Relaxed surfaces of FeCr2P3 (Pnma)

Miller indices refer to the conventional cell with roughly a = 15.8 Å, b = 3.2 Å, c = 5.9 Å. A slab's termination, or an adsorbate's site, needn't be the most stable one. Unless it was free, the lattice is the bulk crystal's, which may come from another functional.

A (010) slab (32 Cr, 16 Fe and 48 P atoms), relaxed in r2SCAN:
96
Lattice="5.9259 0 0 0 15.7346 0 0 0 25.6554" pbc="T T F"
P 5.507 3.683 7.015
P 3.382 11.55 7.015
P 3.406 6.37 7.065
P 5.483 14.237 7.065
P 3.223 0.838 7.176
P 5.666 8.705 7.176
Cr 1.651 2.583 7.317
Cr 1.247 5.318 7.292
Cr 1.311 10.45 7.317
Cr 1.716 13.186 7.292
Fe 1.833 7.863 7.478
Fe 1.13 15.731 7.478
Cr 4.203 2.477 8.715
Cr 4.685 10.344 8.715
P 2.579 4.145 8.776
Cr 4.683 5.22 8.758
P 0.383 6.918 8.807
Fe 4.219 7.794 8.752
P 0.384 12.012 8.776
Cr 4.206 13.088 8.758
P 2.58 14.785 8.807
Fe 4.669 15.661 8.752
P 0.383 1.468 8.902
P 2.58 9.335 8.902
P 3.394 0.897 10.424
Cr 1.797 2.588 10.426
P 5.517 3.597 10.387
Cr 1.221 5.247 10.413
P 3.382 6.35 10.419
P 5.495 8.765 10.424
Cr 1.166 10.455 10.426
P 3.372 11.465 10.387
Cr 1.742 13.114 10.413
P 5.507 14.217 10.419
Fe 1.689 7.838 10.465
Fe 1.274 15.705 10.465
P 0.429 1.502 12.001
Cr 4.188 2.514 12.02
P 2.567 4.172 12.023
Cr 4.737 5.206 12.007
P 0.4 6.859 11.998
P 2.534 9.369 12.001
Cr 4.701 10.381 12.02
P 0.396 12.04 12.023
Cr 4.151 13.073 12.007
P 2.563 14.726 11.998
Fe 4.219 7.808 12.091
Fe 4.67 15.675 12.091
Cr 1.774 2.562 13.649
P 5.53 3.595 13.632
Cr 1.225 5.254 13.635
Fe 1.707 7.828 13.564
Cr 1.188 10.43 13.649
P 3.359 11.463 13.632
Cr 1.738 13.121 13.635
Fe 1.256 15.695 13.564
P 3.363 0.909 13.657
P 3.392 6.266 13.655
P 5.526 8.776 13.657
P 5.497 14.133 13.655
P 0.419 1.418 15.237
Cr 4.184 2.521 15.243
Cr 4.76 5.18 15.229
P 0.431 6.87 15.231
Fe 4.237 7.797 15.19
P 2.544 9.285 15.237
Cr 4.705 10.388 15.243
Cr 4.129 13.047 15.229
P 2.532 14.738 15.231
Fe 4.652 15.664 15.19
P 2.554 4.17 15.268
P 0.409 12.038 15.268
P 3.346 0.85 16.849
P 3.346 6.3 16.754
P 5.543 8.717 16.849
P 5.543 14.167 16.754
Cr 1.72 2.547 16.897
P 5.542 3.623 16.879
Cr 1.24 5.291 16.941
Fe 1.706 7.841 16.903
Cr 1.243 10.415 16.897
P 3.347 11.49 16.879
Cr 1.723 13.158 16.941
Fe 1.257 15.708 16.903
Fe 4.093 7.772 18.177
Fe 4.796 15.639 18.177
Cr 4.614 5.185 18.338
Cr 4.274 13.052 18.338
Cr 4.21 2.449 18.363
Cr 4.679 10.317 18.363
P 0.26 6.93 18.479
P 2.703 14.797 18.479
P 0.442 1.398 18.59
P 2.544 4.085 18.641
P 2.52 9.266 18.59
P 0.419 11.952 18.641

A (010) slab (32 Cr, 16 Fe and 48 P atoms, net moment 14 μB), relaxed in r2SCAN:
96
Lattice="5.9259 0 0 0 15.7346 0 0 0 25.6793" pbc="T T F"
P 2.522 4.185 7.122
P 0.441 12.052 7.122
P 0.412 1.472 7.161
P 0.3 6.971 7.181
P 2.55 9.339 7.161
P 2.663 14.838 7.181
Cr 4.112 2.515 7.276
Cr 4.722 5.218 7.288
Cr 4.777 10.382 7.276
Cr 4.167 13.085 7.288
Fe 4.158 7.837 7.482
Fe 4.731 15.704 7.482
Fe 1.747 7.847 8.741
Fe 1.216 15.714 8.741
P 3.305 0.899 8.835
Cr 1.746 2.584 8.775
P 5.526 3.596 8.794
Cr 1.197 5.276 8.781
P 3.343 6.273 8.828
P 5.584 8.766 8.835
Cr 1.217 10.451 8.775
P 3.363 11.463 8.794
Cr 1.766 13.143 8.781
P 5.546 14.14 8.828
P 0.423 1.445 10.422
Cr 4.171 2.507 10.426
P 2.54 4.172 10.403
Cr 4.744 5.206 10.431
P 0.443 6.898 10.401
Fe 4.25 7.805 10.383
P 2.54 9.312 10.422
Cr 4.718 10.375 10.426
P 0.423 12.039 10.403
Cr 4.145 13.074 10.431
P 2.52 14.765 10.401
Fe 4.639 15.672 10.383
P 3.392 0.858 12.039
Cr 1.779 2.548 12.042
P 5.54 3.588 12.035
Cr 1.232 5.26 12.044
P 3.394 6.32 12.027
Fe 1.697 7.828 12.046
P 5.497 8.725 12.039
Cr 1.184 10.415 12.042
P 3.349 11.456 12.035
Cr 1.731 13.127 12.044
P 5.495 14.187 12.027
Fe 1.266 15.696 12.046
Cr 4.195 2.491 13.635
P 2.577 4.163 13.644
Cr 4.742 5.203 13.638
P 0.429 6.893 13.641
Fe 4.229 7.79 13.633
Cr 4.694 10.359 13.635
P 0.386 12.03 13.644
Cr 4.147 13.071 13.638
P 2.534 14.76 13.641
Fe 4.66 15.658 13.633
P 0.431 1.431 13.652
P 2.532 9.298 13.652
Cr 1.781 2.545 15.248
Cr 1.182 10.412 15.248
P 3.406 0.853 15.279
P 5.503 3.579 15.277
Cr 1.208 5.244 15.253
P 3.386 6.306 15.257
Fe 1.676 7.814 15.296
P 5.483 8.721 15.279
P 3.386 11.447 15.277
Cr 1.755 13.111 15.253
P 5.503 14.174 15.257
Fe 1.287 15.681 15.296
P 0.342 6.852 16.844
P 2.621 14.72 16.844
P 0.38 1.478 16.851
Cr 4.16 2.475 16.898
P 2.563 4.155 16.886
Cr 4.709 5.167 16.904
Fe 4.179 7.772 16.938
P 2.583 9.346 16.851
Cr 4.729 10.343 16.898
P 0.4 12.022 16.886
Cr 4.18 13.034 16.904
Fe 4.71 15.639 16.938
Fe 1.768 7.782 18.198
Fe 1.195 15.649 18.198
Cr 1.759 2.533 18.391
Cr 1.149 5.237 18.403
Cr 1.204 10.401 18.391
Cr 1.814 13.104 18.403
P 3.263 0.78 18.498
P 3.375 6.279 18.518
P 5.626 8.648 18.498
P 5.513 14.147 18.518
P 5.485 3.566 18.557
P 3.404 11.434 18.557

A (001) slab (32 Cr, 16 Fe and 48 P atoms), relaxed in r2SCAN:
96
Lattice="6.4951 0 0 0.0804 15.7344 0 0 0 25.35" pbc="T T F"
P 0.829 4.146 7.059
P 4.077 4.146 7.059
P 0.87 9.253 7.144
P 4.118 9.253 7.144
P 0.892 15.025 7.332
P 4.14 15.025 7.332
Cr 2.439 2.646 7.963
Cr 5.687 2.646 7.963
Fe 2.497 7.966 8.023
Fe 5.745 7.966 8.023
Cr 2.49 13.312 8.016
Cr 5.738 13.312 8.016
Cr 2.471 5.284 8.38
Cr 5.718 5.284 8.38
Cr 2.515 10.433 8.467
Cr 5.762 10.433 8.467
Fe 2.499 15.712 8.681
Fe 5.747 15.712 8.681
P 0.894 12.06 9.246
P 4.142 12.06 9.246
P 0.828 1.429 9.252
P 4.075 1.429 9.252
P 0.884 6.872 9.255
P 4.131 6.872 9.255
P 2.445 3.707 10.102
P 5.692 3.707 10.102
P 2.482 8.823 10.176
P 5.729 8.823 10.176
P 2.517 14.274 10.255
P 5.765 14.274 10.255
Cr 0.85 5.273 10.908
Cr 4.097 5.273 10.908
Cr 0.9 10.419 10.933
Cr 4.147 10.419 10.933
Fe 0.83 0.004 11.014
Fe 4.077 0.004 11.014
Cr 0.838 2.576 11.404
Cr 4.085 2.576 11.404
Fe 0.869 7.851 11.394
Fe 4.117 7.851 11.394
Cr 0.897 13.105 11.469
Cr 4.144 13.105 11.469
P 2.436 0.931 12.235
P 5.683 0.931 12.235
P 2.47 6.364 12.248
P 5.718 6.364 12.248
P 2.513 11.511 12.278
P 5.761 11.511 12.278
P 0.814 4.223 13.072
P 4.062 4.223 13.072
P 0.858 9.37 13.102
P 4.105 9.37 13.102
P 0.892 14.804 13.115
P 4.14 14.804 13.115
Cr 2.431 2.629 13.881
Cr 5.679 2.629 13.881
Cr 2.49 13.158 13.946
Cr 5.738 13.158 13.946
Fe 2.459 7.883 13.956
Fe 5.706 7.883 13.956
Fe 2.498 15.73 14.336
Fe 5.746 15.73 14.336
Cr 2.428 5.316 14.417
Cr 5.676 5.316 14.417
Cr 2.478 10.462 14.442
Cr 5.726 10.462 14.442
P 0.811 1.461 15.095
P 4.058 1.461 15.095
P 0.846 6.912 15.174
P 4.094 6.912 15.174
P 0.883 12.028 15.248
P 4.131 12.028 15.248
P 2.434 3.674 16.104
P 5.682 3.674 16.104
P 2.444 8.862 16.095
P 5.692 8.862 16.095
P 2.5 14.306 16.098
P 5.748 14.306 16.098
Fe 0.829 0.022 16.669
Fe 4.076 0.022 16.669
Cr 0.813 5.302 16.883
Cr 4.061 5.302 16.883
Cr 0.857 10.451 16.97
Cr 4.105 10.451 16.97
Cr 0.837 2.422 17.334
Cr 4.085 2.422 17.334
Fe 0.831 7.769 17.327
Fe 4.078 7.769 17.327
Cr 0.889 13.089 17.387
Cr 4.136 13.089 17.387
P 2.435 0.709 18.018
P 5.683 0.709 18.018
P 2.458 6.482 18.206
P 5.705 6.482 18.206
P 2.499 11.588 18.291
P 5.746 11.588 18.291

A (101) slab (32 Cr, 16 Fe and 48 P atoms), relaxed in r2SCAN:
96
Lattice="6.4951 0 0 0.0804 16.8134 0 0 0 25.6167" pbc="T T F"
P 2.494 15.297 7.163
P 5.741 15.297 7.163
Cr 2.511 5.411 7.948
Cr 5.758 5.411 7.948
Cr 0.858 13.693 8.01
Cr 4.105 13.693 8.01
P 0.89 9.649 8.168
P 4.138 9.649 8.168
P 2.451 11.954 8.193
P 5.698 11.954 8.193
Fe 0.871 16.195 8.426
Fe 4.119 16.195 8.426
Fe 2.516 8.063 8.535
Fe 5.763 8.063 8.535
P 2.46 3.269 8.806
P 5.707 3.269 8.806
P 0.902 6.626 9.23
P 4.149 6.626 9.23
Cr 0.808 1.78 9.734
Cr 4.056 1.78 9.734
Cr 2.498 10.226 9.808
Cr 5.746 10.226 9.808
P 2.403 0.004 9.963
P 5.651 0.004 9.963
P 0.89 14.678 10.141
P 4.137 14.678 10.141
Cr 0.824 4.471 10.198
Cr 4.072 4.471 10.198
Cr 2.476 12.929 10.289
Cr 5.723 12.929 10.289
P 2.489 8.102 10.824
P 5.736 8.102 10.824
P 0.867 11.448 11.165
P 4.114 11.448 11.165
Fe 0.875 6.752 11.616
Fe 4.123 6.752 11.616
Fe 2.5 15.179 11.632
Fe 5.748 15.179 11.632
P 0.83 2.738 11.865
P 4.078 2.738 11.865
P 2.461 5.096 11.86
P 5.708 5.096 11.86
Cr 2.432 0.975 12.049
Cr 5.68 0.975 12.049
Cr 0.888 9.32 12.122
Cr 4.136 9.32 12.122
P 2.517 13.154 12.686
P 5.764 13.154 12.686
P 0.891 16.295 12.931
P 4.139 16.295 12.931
Cr 2.44 3.316 13.494
Cr 5.687 3.316 13.494
Cr 0.896 11.661 13.568
Cr 4.143 11.661 13.568
P 0.867 7.54 13.756
P 4.115 7.54 13.756
P 2.497 9.898 13.752
P 5.745 9.898 13.752
Fe 2.453 5.884 14.001
Fe 5.7 5.884 14.001
Fe 0.908 14.271 13.985
Fe 4.156 14.271 13.985
P 2.461 1.188 14.451
P 5.709 1.188 14.451
P 0.839 4.535 14.793
P 4.087 4.535 14.793
Cr 0.932 16.52 15.328
Cr 4.18 16.52 15.328
Cr 2.504 8.165 15.418
Cr 5.751 8.165 15.418
P 2.519 14.772 15.476
P 5.766 14.772 15.476
P 0.925 12.632 15.654
P 4.172 12.632 15.654
Cr 0.83 2.41 15.809
Cr 4.077 2.41 15.809
Cr 2.52 10.856 15.883
Cr 5.767 10.856 15.883
P 2.426 6.01 16.386
P 5.674 6.01 16.386
P 0.868 9.367 16.811
P 4.116 9.367 16.811
Fe 0.812 4.573 17.082
Fe 4.06 4.573 17.082
Fe 2.537 13.254 17.191
Fe 5.785 13.254 17.191
P 0.877 0.682 17.424
P 4.125 0.682 17.424
P 2.438 2.987 17.449
P 5.685 2.987 17.449
Cr 2.551 15.756 17.606
Cr 5.798 15.756 17.606
Cr 0.817 7.226 17.669
Cr 4.065 7.226 17.669
P 0.915 14.153 18.454
P 4.162 14.153 18.454

A (210) slab (32 Cr, 16 Fe and 48 P atoms), relaxed in r2SCAN:
96
Lattice="5.9259 0 0 0 16.9918 0 0 0 25.9608" pbc="T T F"
P 0.351 3.538 7.144
P 2.611 12.032 7.145
Cr 1.166 7.836 7.332
Cr 1.797 16.33 7.333
P 5.444 6.253 7.644
P 3.446 14.747 7.646
P 2.689 1.364 7.968
Fe 4.729 2.276 8.015
P 0.274 9.861 7.968
Fe 4.159 10.771 8.016
Cr 1.57 5.186 8.292
Cr 1.391 13.68 8.292
P 3.371 3.724 8.824
Cr 4.732 8.265 8.845
P 5.516 12.22 8.825
Cr 4.157 16.761 8.844
Fe 1.238 2.791 9.103
P 2.547 7.241 9.083
Fe 1.725 11.287 9.105
P 0.416 15.736 9.083
Cr 4.231 5.751 9.727
Cr 4.658 14.247 9.728
P 5.516 1.404 9.864
P 3.372 9.899 9.865
Cr 1.728 0.423 10.19
P 0.422 4.728 10.225
Cr 1.235 8.92 10.19
P 2.541 13.224 10.226
Fe 4.63 3.363 10.708
Fe 4.258 11.859 10.709
P 5.552 7.369 10.876
P 3.337 15.866 10.876
P 2.523 2.53 11.021
P 0.44 11.026 11.022
Cr 1.785 6.408 11.249
Cr 1.179 14.904 11.249
Cr 4.129 0.962 11.734
Cr 4.76 9.458 11.734
P 3.393 4.84 11.895
P 5.496 13.336 11.895
P 2.578 8.493 12.113
P 0.385 16.988 12.112
Fe 1.268 3.997 12.229
Fe 1.696 12.493 12.23
P 5.479 2.614 12.79
Cr 4.203 6.953 12.784
P 3.409 11.11 12.791
Cr 4.686 15.449 12.783
Cr 1.723 1.629 13.177
P 0.447 5.968 13.171
Cr 1.24 10.125 13.178
P 2.517 14.465 13.17
Fe 4.658 4.585 13.731
Fe 4.23 13.081 13.731
P 3.348 0.089 13.847
P 5.541 8.586 13.848
P 2.532 3.742 14.066
P 0.43 12.238 14.066
Cr 1.797 7.62 14.227
Cr 1.165 16.116 14.227
Cr 4.141 2.174 14.711
Cr 4.747 10.67 14.712
P 3.403 6.052 14.94
P 5.486 14.548 14.939
P 0.374 1.213 15.085
P 2.588 9.708 15.085
Fe 1.296 5.219 15.253
Fe 1.668 13.715 15.252
P 5.504 3.854 15.735
P 3.385 12.35 15.735
Cr 4.198 8.159 15.771
Cr 4.691 16.654 15.77
P 0.409 7.178 16.097
P 2.554 15.675 16.096
Cr 1.695 2.831 16.234
Cr 1.268 11.327 16.233
P 3.379 1.341 16.878
Fe 4.688 5.791 16.857
P 5.51 9.838 16.878
Fe 4.201 14.287 16.856
Cr 1.193 0.317 17.116
P 2.555 4.858 17.137
Cr 1.769 8.813 17.117
P 0.409 13.354 17.136
Cr 4.356 3.397 17.668
Cr 4.534 11.894 17.668
Fe 1.197 6.306 17.946
Fe 1.767 14.803 17.945
P 3.237 7.218 17.993
P 5.652 15.713 17.993
P 0.482 2.329 18.316
P 2.48 10.827 18.315
Cr 4.76 0.746 18.628
Cr 4.129 9.244 18.628
P 5.575 5.045 18.817
P 3.315 13.542 18.816
